Relaxed structures from a DFT study of a neutral S atom on N's site in H-covered GaN(0001)-2×2 with N adatoms

They can include metastable forms and reference structures, such as a clean host or a free molecule. Learned potentials proposed many of the starting structures, and made any amorphous part.

A slab (B3F9Ga60H15N62S), relaxed in r2SCAN+rVV10 with the first 45 atoms held:
150
Lattice="11.0051 0 0 -5.5026 9.5307 0 0 0 27.5" pbc="T T F"
F 0.544 0.077 6
F 2.546 1.078 6
F 7.915 2.021 6
F 6.047 3.254 6
F 8.049 4.255 6
F 2.412 5.198 6
F 0.545 6.431 6
F 2.546 7.432 6
F -3.091 8.375 6
B 1.834 0 6.457
B 7.337 3.177 6.457
B 1.834 6.354 6.457
H 7.337 0 6.987
H -0.917 1.588 6.987
H 4.586 1.588 6.987
H 1.834 3.177 6.987
H -0.917 4.765 6.987
H 4.585 4.765 6.987
H -3.668 6.354 6.987
H -0.917 7.942 6.987
H 4.585 7.942 6.987
N 1.834 0 7.997
N 7.337 0 7.997
N -0.917 1.588 7.997
N 4.586 1.588 7.997
N 1.834 3.177 7.997
N 7.337 3.177 7.997
N -0.917 4.765 7.997
N 4.585 4.765 7.997
N -3.668 6.354 7.997
N 1.834 6.354 7.997
N -0.917 7.942 7.997
N 4.585 7.942 7.997
Ga 3.668 0 8.635
Ga 9.171 0 8.635
Ga 0.917 1.588 8.635
Ga 6.42 1.588 8.635
Ga -1.834 3.177 8.635
Ga 3.668 3.177 8.635
Ga 0.917 4.765 8.635
Ga 6.42 4.765 8.635
Ga -1.834 6.354 8.635
Ga 3.668 6.354 8.635
Ga -4.585 7.942 8.635
Ga 0.917 7.942 8.635
N 9.176 0.001 10.574
N 0.921 1.594 10.595
N 6.445 1.581 10.564
N -1.823 3.174 10.582
N 3.655 3.2 10.555
N 0.914 4.764 10.582
N 6.413 4.764 10.595
N -1.838 6.35 10.574
N 3.671 6.356 10.582
N 6.416 7.931 10.582
N 0.911 7.953 10.595
N -1.841 9.506 10.564
Ga 4.587 1.587 10.99
Ga 7.352 3.18 11.238
Ga -0.916 4.764 11.239
Ga 1.835 6.353 11.239
Ga 4.587 7.941 11.239
Ga -3.679 9.519 11.238
Ga -0.917 1.589 11.255
Ga 1.822 3.187 11.254
Ga 4.582 4.781 11.254
Ga -3.669 6.353 11.255
Ga -0.92 7.928 11.254
Ga 1.848 9.526 11.254
N -0.915 1.587 13.201
S 4.586 1.59 13.218
N 1.795 3.215 13.202
N 7.391 3.193 13.193
N -0.917 4.766 13.178
N 4.572 4.819 13.202
N 1.833 6.356 13.193
N 7.337 6.351 13.201
N -0.93 7.886 13.201
N 4.585 7.943 13.178
N -3.709 9.492 13.193
N 1.89 9.514 13.202
Ga 0.922 1.586 13.841
Ga 6.419 4.76 13.841
Ga 0.916 7.944 13.841
Ga -1.783 3.198 13.882
Ga 0.874 4.801 13.882
Ga -1.841 6.297 13.887
Ga 3.659 6.41 13.882
Ga 6.376 7.909 13.882
Ga 3.722 9.509 13.887
Ga 6.701 1.59 13.987
Ga 3.529 3.419 13.992
Ga -1.975 9.289 13.986
N 0.922 1.588 15.753
N -1.816 3.2 15.831
N 0.887 4.77 15.831
N 6.418 4.761 15.753
N -1.822 6.325 15.833
N 3.679 6.381 15.831
N 0.916 7.945 15.753
N 6.39 7.938 15.831
N 3.688 9.506 15.833
N 6.432 1.589 15.879
N 3.663 3.187 15.883
N -1.84 9.52 15.879
Ga -0.9 1.589 16.443
Ga 7.328 6.339 16.442
Ga 1.826 6.368 16.443
Ga 1.799 0.012 16.471
Ga 1.798 3.165 16.47
Ga 7.344 3.214 16.471
Ga 4.614 4.791 16.471
Ga -0.888 7.918 16.47
Ga 1.842 9.494 16.47
Ga 4.586 1.588 16.599
Ga -0.917 4.764 16.619
Ga 4.586 7.941 16.619
N -0.879 1.589 18.339
N 7.319 6.323 18.338
N 1.816 6.387 18.339
N 1.805 0.037 18.36
N 1.804 3.142 18.359
N 7.321 3.222 18.36
N 4.633 4.774 18.36
N -0.87 7.935 18.359
N 1.819 9.487 18.358
N 4.586 1.589 18.766
N -0.916 4.766 18.787
N 4.586 7.943 18.788
Ga 9.094 0.142 19.138
Ga 0.907 1.589 19.097
Ga 6.586 1.589 19.129
Ga 9.094 3.035 19.14
Ga 3.586 3.321 19.128
Ga 1.079 4.77 19.138
Ga 6.426 4.776 19.097
Ga 3.584 6.216 19.14
Ga -1.918 6.492 19.138
Ga -4.424 7.938 19.138
Ga 0.923 7.934 19.097
Ga -1.917 9.387 19.131
N 8.26 1.589 20.337
N 2.748 4.771 20.337
N -2.754 7.937 20.336
H 0.893 1.589 20.668
H 6.434 4.789 20.668
H 0.93 7.921 20.668
H 8.259 1.589 21.353
H 2.749 4.77 21.353
H -2.753 7.938 21.352

A slab (B3F9Ga60H15N62S, net moment 1 μB), relaxed in r2SCAN+rVV10 with the first 45 atoms held:
150
Lattice="11.0051 0 0 -5.5026 9.5307 0 0 0 27.5" pbc="T T F"
F 0.544 0.077 6
F 2.546 1.078 6
F 7.915 2.021 6
F 6.047 3.254 6
F 8.049 4.255 6
F 2.412 5.198 6
F 0.545 6.431 6
F 2.546 7.432 6
F -3.091 8.375 6
B 1.834 0 6.457
B 7.337 3.177 6.457
B 1.834 6.354 6.457
H 7.337 0 6.987
H -0.917 1.588 6.987
H 4.586 1.588 6.987
H 1.834 3.177 6.987
H -0.917 4.765 6.987
H 4.585 4.765 6.987
H -3.668 6.354 6.987
H -0.917 7.942 6.987
H 4.585 7.942 6.987
N 1.834 0 7.997
N 7.337 0 7.997
N -0.917 1.588 7.997
N 4.586 1.588 7.997
N 1.834 3.177 7.997
N 7.337 3.177 7.997
N -0.917 4.765 7.997
N 4.585 4.765 7.997
N -3.668 6.354 7.997
N 1.834 6.354 7.997
N -0.917 7.942 7.997
N 4.585 7.942 7.997
Ga 3.668 0 8.635
Ga 9.171 0 8.635
Ga 0.917 1.588 8.635
Ga 6.42 1.588 8.635
Ga -1.834 3.177 8.635
Ga 3.668 3.177 8.635
Ga 0.917 4.765 8.635
Ga 6.42 4.765 8.635
Ga -1.834 6.354 8.635
Ga 3.668 6.354 8.635
Ga -4.585 7.942 8.635
Ga 0.917 7.942 8.635
N 9.174 0 10.57
N 0.91 1.591 10.58
N 6.419 1.582 10.576
N -1.825 3.176 10.578
N 3.666 3.181 10.568
N 0.911 4.764 10.576
N 6.42 4.773 10.58
N -1.836 6.351 10.57
N 3.673 6.359 10.576
N 0.916 7.944 10.583
N 6.416 7.933 10.578
N -1.829 9.529 10.576
Ga 7.34 -0.001 11.227
Ga 4.586 1.587 11.217
Ga 10.085 1.59 11.241
Ga 1.825 3.18 11.22
Ga 7.342 3.176 11.211
Ga -0.918 4.763 11.233
Ga 4.587 4.775 11.22
Ga 1.837 6.348 11.224
Ga -3.668 6.357 11.241
Ga -0.919 7.939 11.227
Ga 4.588 7.942 11.233
Ga -3.67 9.526 11.211
N 7.347 0 13.166
N 4.582 1.594 13.153
N 10.08 1.587 13.188
N 1.82 3.184 13.155
N 7.345 3.173 13.158
N -0.92 4.763 13.174
N 4.586 4.781 13.155
N 1.842 6.34 13.181
N -3.663 6.36 13.188
N -0.922 7.934 13.166
N 4.589 7.944 13.174
N -3.669 9.522 13.158
Ga 3.669 0.001 13.798
Ga 0.926 1.584 13.797
Ga 6.418 1.589 13.798
Ga -1.836 3.185 13.84
Ga 3.659 3.193 13.769
Ga 0.902 4.76 13.836
Ga 6.419 4.756 13.797
Ga -1.826 6.344 13.838
Ga 3.681 6.364 13.836
Ga 0.917 7.942 13.79
Ga 6.414 7.948 13.84
Ga 3.673 9.519 13.838
N 3.681 0.006 15.738
N 0.941 1.583 15.724
N 6.408 1.581 15.738
N 3.639 3.228 15.69
N 6.412 4.742 15.724
N 0.917 7.943 15.711
N -1.836 3.187 15.798
N 0.883 4.757 15.802
N -1.821 6.333 15.789
N 3.693 6.379 15.802
N 6.412 7.949 15.798
N 3.68 9.509 15.789
Ga 1.863 0.013 16.418
Ga -0.885 1.582 16.371
Ga 4.564 1.626 16.366
Ga 1.83 3.164 16.394
Ga 7.311 3.159 16.418
Ga 4.598 4.763 16.394
Ga 7.326 6.323 16.371
Ga 1.825 6.37 16.361
Ga -0.902 7.952 16.391
Ga 1.818 9.523 16.391
Ga -0.936 4.756 16.519
Ga 4.603 7.954 16.519
N 1.898 0.018 18.333
N -0.824 1.563 18.267
N 7.29 3.131 18.333
N 7.312 6.26 18.267
N 1.835 6.353 18.271
N -0.869 7.908 18.296
N 1.84 9.472 18.296
N 1.919 3.118 18.356
N 4.594 4.663 18.356
Ga 3.845 2.872 18.667
N -0.916 4.715 18.678
N 4.628 7.916 18.678
Ga 9.132 0.116 19.036
Ga 9.099 2.974 19.046
Ga 1.054 4.736 18.987
Ga 3.625 6.221 18.987
Ga -1.915 6.445 19.036
Ga -4.374 7.903 19.047
Ga 0.928 7.924 18.996
Ga 0.956 1.553 19.055
Ga 6.431 4.714 19.055
Ga 6.611 1.501 19.243
Ga -1.855 9.321 19.243
N 4.689 1.409 19.534
N 8.351 1.526 20.295
N -2.746 7.827 20.295
H 0.885 1.56 20.622
H 6.461 4.779 20.622
H 0.921 7.936 20.576
S 2.51 5.184 20.961
H 8.414 1.525 21.309
H 1.853 6.322 21.275
H -2.777 7.772 21.309

A slab (B3F9Ga60H15N62S, net moment 1 μB), relaxed in r2SCAN+rVV10 with the first 45 atoms held:
150
Lattice="11.0051 0 0 -5.5026 9.5307 0 0 0 27.5" pbc="T T F"
F 0.544 0.077 6
F 2.546 1.078 6
F 7.915 2.021 6
F 6.047 3.254 6
F 8.049 4.255 6
F 2.412 5.198 6
F 0.545 6.431 6
F 2.546 7.432 6
F -3.091 8.375 6
B 1.834 0 6.457
B 7.337 3.177 6.457
B 1.834 6.354 6.457
H 7.337 0 6.987
H -0.917 1.588 6.987
H 4.586 1.588 6.987
H 1.834 3.177 6.987
H -0.917 4.765 6.987
H 4.585 4.765 6.987
H -3.668 6.354 6.987
H -0.917 7.942 6.987
H 4.585 7.942 6.987
N 1.834 0 7.997
N 7.337 0 7.997
N -0.917 1.588 7.997
N 4.586 1.588 7.997
N 1.834 3.177 7.997
N 7.337 3.177 7.997
N -0.917 4.765 7.997
N 4.585 4.765 7.997
N -3.668 6.354 7.997
N 1.834 6.354 7.997
N -0.917 7.942 7.997
N 4.585 7.942 7.997
Ga 3.668 0 8.635
Ga 9.171 0 8.635
Ga 0.917 1.588 8.635
Ga 6.42 1.588 8.635
Ga -1.834 3.177 8.635
Ga 3.668 3.177 8.635
Ga 0.917 4.765 8.635
Ga 6.42 4.765 8.635
Ga -1.834 6.354 8.635
Ga 3.668 6.354 8.635
Ga -4.585 7.942 8.635
Ga 0.917 7.942 8.635
N 9.175 0 10.572
N 0.903 1.588 10.578
N 6.431 1.581 10.571
N -1.825 3.177 10.581
N 3.667 3.18 10.576
N 0.906 4.77 10.575
N 6.427 4.777 10.578
N -1.836 6.35 10.572
N 3.67 6.366 10.575
N 0.917 7.943 10.584
N 6.415 7.935 10.581
N -1.833 9.518 10.571
Ga 4.6 1.564 11.187
Ga 10.077 1.59 11.248
Ga 1.804 3.181 11.201
Ga 7.342 3.179 11.221
Ga -0.921 4.764 11.242
Ga 4.597 4.793 11.201
Ga 1.837 6.35 11.236
Ga -3.664 6.363 11.248
Ga -0.916 7.933 11.234
Ga 4.589 7.945 11.242
Ga -3.673 9.527 11.221
Ga 1.841 9.525 11.234
N 4.6 1.563 13.116
N 1.803 3.186 13.142
N 4.593 4.797 13.142
N 1.83 0.001 13.169
N 10.069 1.59 13.196
N 7.338 3.181 13.169
N -0.92 4.764 13.183
N 1.845 6.336 13.196
N -3.661 6.371 13.196
N -0.917 7.928 13.17
N 4.588 7.944 13.183
N 1.846 9.524 13.17
Ga 3.671 3.173 13.562
Ga 0.911 1.587 13.811
Ga 6.425 1.583 13.813
Ga 6.424 4.77 13.811
Ga 0.918 7.94 13.813
Ga -1.832 9.524 13.813
Ga -1.84 3.192 13.862
Ga 0.898 4.764 13.862
Ga -1.823 6.346 13.855
Ga 3.679 6.37 13.862
Ga 6.41 7.955 13.862
Ga 3.67 9.517 13.855
N 0.878 1.572 15.736
N 6.477 1.56 15.735
N 6.454 4.791 15.736
N 0.921 7.936 15.733
N -1.839 9.467 15.735
S 3.702 3.119 15.814
N -1.84 3.205 15.819
N 0.849 4.779 15.827
N -1.815 6.33 15.807
N 3.691 6.42 15.827
N 6.398 7.962 15.819
N 3.68 9.503 15.807
Ga 1.852 0.027 16.43
Ga 10.062 1.58 16.407
Ga 7.305 3.175 16.43
Ga -3.648 6.373 16.407
Ga 1.825 6.37 16.422
Ga -0.898 7.917 16.427
Ga 1.846 9.501 16.427
Ga 1.575 3.155 16.547
Ga 4.734 4.978 16.547
Ga -0.963 4.777 16.588
Ga 4.598 7.988 16.588
Ga 4.774 1.262 16.672
N 7.29 0.001 18.337
N 1.845 0.065 18.335
N -0.884 1.603 18.303
N 7.275 3.2 18.335
N 7.307 6.332 18.303
N 1.805 6.403 18.315
N -0.894 7.983 18.337
N 1.793 3.15 18.418
N 4.629 4.787 18.418
N -0.939 4.783 18.754
N 4.581 7.97 18.754
Ga 9.069 0.172 19.101
Ga 0.89 1.57 19.099
Ga 9.064 3.036 19.09
Ga 1.065 4.802 19.136
Ga 6.449 4.78 19.099
Ga 3.563 6.244 19.136
Ga -1.932 6.528 19.101
Ga -4.41 7.964 19.09
Ga 0.905 7.964 19.056
Ga 6.526 1.604 19.228
Ga -1.9 9.446 19.228
Ga 3.588 3.316 19.264
N 4.565 1.623 19.433
N 8.276 1.606 20.324
N -2.778 7.932 20.324
N 2.709 4.838 20.356
H 0.925 7.928 20.631
H 0.827 1.516 20.668
H 6.528 4.807 20.668
H 8.321 1.61 21.339
H -2.803 7.894 21.339
H 2.693 4.866 21.372

A slab (B3F9Ga60H15N62S), relaxed in r2SCAN+rVV10 with the first 45 atoms held:
150
Lattice="11.0051 0 0 -5.5026 9.5307 0 0 0 27.5" pbc="T T F"
F 0.544 0.077 6
F 2.546 1.078 6
F 7.915 2.021 6
F 6.047 3.254 6
F 8.049 4.255 6
F 2.412 5.198 6
F 0.545 6.431 6
F 2.546 7.432 6
F -3.091 8.375 6
B 1.834 0 6.457
B 7.337 3.177 6.457
B 1.834 6.354 6.457
H 7.337 0 6.987
H -0.917 1.588 6.987
H 4.586 1.588 6.987
H 1.834 3.177 6.987
H -0.917 4.765 6.987
H 4.585 4.765 6.987
H -3.668 6.354 6.987
H -0.917 7.942 6.987
H 4.585 7.942 6.987
N 1.834 0 7.997
N 7.337 0 7.997
N -0.917 1.588 7.997
N 4.586 1.588 7.997
N 1.834 3.177 7.997
N 7.337 3.177 7.997
N -0.917 4.765 7.997
N 4.585 4.765 7.997
N -3.668 6.354 7.997
N 1.834 6.354 7.997
N -0.917 7.942 7.997
N 4.585 7.942 7.997
Ga 3.668 0 8.635
Ga 9.171 0 8.635
Ga 0.917 1.588 8.635
Ga 6.42 1.588 8.635
Ga -1.834 3.177 8.635
Ga 3.668 3.177 8.635
Ga 0.917 4.765 8.635
Ga 6.42 4.765 8.635
Ga -1.834 6.354 8.635
Ga 3.668 6.354 8.635
Ga -4.585 7.942 8.635
Ga 0.917 7.942 8.635
N 3.672 0.007 10.589
N 0.898 1.57 10.57
N 6.42 1.585 10.583
N -1.821 3.178 10.589
N 3.695 3.176 10.556
N 0.898 4.782 10.564
N 6.419 4.768 10.589
N 3.67 6.347 10.59
N -1.835 6.359 10.574
N 0.909 7.95 10.589
N 6.411 7.934 10.582
N 3.668 9.525 10.574
Ga 1.833 3.178 10.996
Ga 7.337 0.003 11.242
Ga 4.599 1.581 11.25
Ga 7.342 3.174 11.238
Ga -0.929 4.772 11.25
Ga -3.669 6.357 11.241
Ga 1.834 6.364 11.24
Ga 4.583 7.937 11.25
Ga -3.666 9.512 11.237
Ga 10.07 1.583 11.253
Ga 4.593 4.772 11.256
Ga -0.923 7.947 11.254
N 7.346 0.008 13.185
N 4.636 1.565 13.195
N 10.031 1.559 13.2
S 1.848 3.197 13.228
N 7.355 3.169 13.192
N -0.964 4.798 13.194
N 4.623 4.785 13.205
N -3.664 6.364 13.184
N 1.833 6.397 13.196
N 4.578 7.932 13.192
N -0.934 7.953 13.201
N -3.665 9.468 13.193
Ga 6.468 4.777 13.833
Ga 0.905 7.988 13.833
Ga 3.673 0.015 13.89
Ga 0.776 1.342 13.926
Ga 6.46 1.577 13.88
Ga -1.826 3.189 13.89
Ga -1.866 6.381 13.884
Ga 3.67 6.36 13.89
Ga 6.394 7.898 13.881
Ga 3.642 9.485 13.886
Ga 3.974 3.162 14
Ga 0.753 5.024 13.995
N 6.427 4.769 15.747
N 0.917 7.949 15.747
N 3.681 0.029 15.837
N 0.903 1.564 15.791
N 6.402 1.59 15.83
N -1.815 3.203 15.835
N -1.824 6.338 15.831
N 3.68 6.375 15.837
N 6.393 7.94 15.83
N 3.68 9.506 15.832
N 3.719 3.157 15.889
N 0.874 4.799 15.885
Ga 1.826 3.165 16.422
Ga 7.331 3.195 16.441
Ga 7.329 6.342 16.447
Ga -0.898 7.946 16.441
Ga 1.827 9.518 16.447
Ga 10.084 1.588 16.467
Ga 4.624 4.791 16.474
Ga 1.837 6.399 16.474
Ga -3.668 9.526 16.467
Ga 4.604 1.571 16.65
Ga -0.942 4.773 16.648
Ga 4.587 7.945 16.614
N 1.818 3.15 18.317
N 7.318 3.216 18.338
N 7.32 6.325 18.341
N -0.875 7.946 18.338
N 1.817 9.502 18.341
N 1.818 0.035 18.356
N -0.879 1.592 18.356
N 4.636 4.779 18.363
N 1.82 6.404 18.363
N 4.589 1.587 18.785
N -0.921 4.768 18.785
N 4.588 7.947 18.789
Ga 9.089 0.142 19.139
Ga 0.923 1.6 19.074
Ga 6.587 1.593 19.131
Ga 9.085 3.037 19.141
Ga 3.587 3.323 19.121
Ga 1.083 4.768 19.123
Ga 6.433 4.77 19.09
Ga -1.914 6.501 19.131
Ga -4.422 7.943 19.139
Ga 0.914 7.956 19.09
Ga -1.913 9.386 19.14
Ga 3.59 6.219 19.153
N 8.247 1.593 20.338
N 2.745 4.754 20.331
N -2.744 7.939 20.338
H 0.935 1.622 20.646
H 6.451 4.766 20.661
H 0.902 7.969 20.661
H 2.736 4.739 21.347
H 8.239 1.595 21.354
H -2.738 7.934 21.354
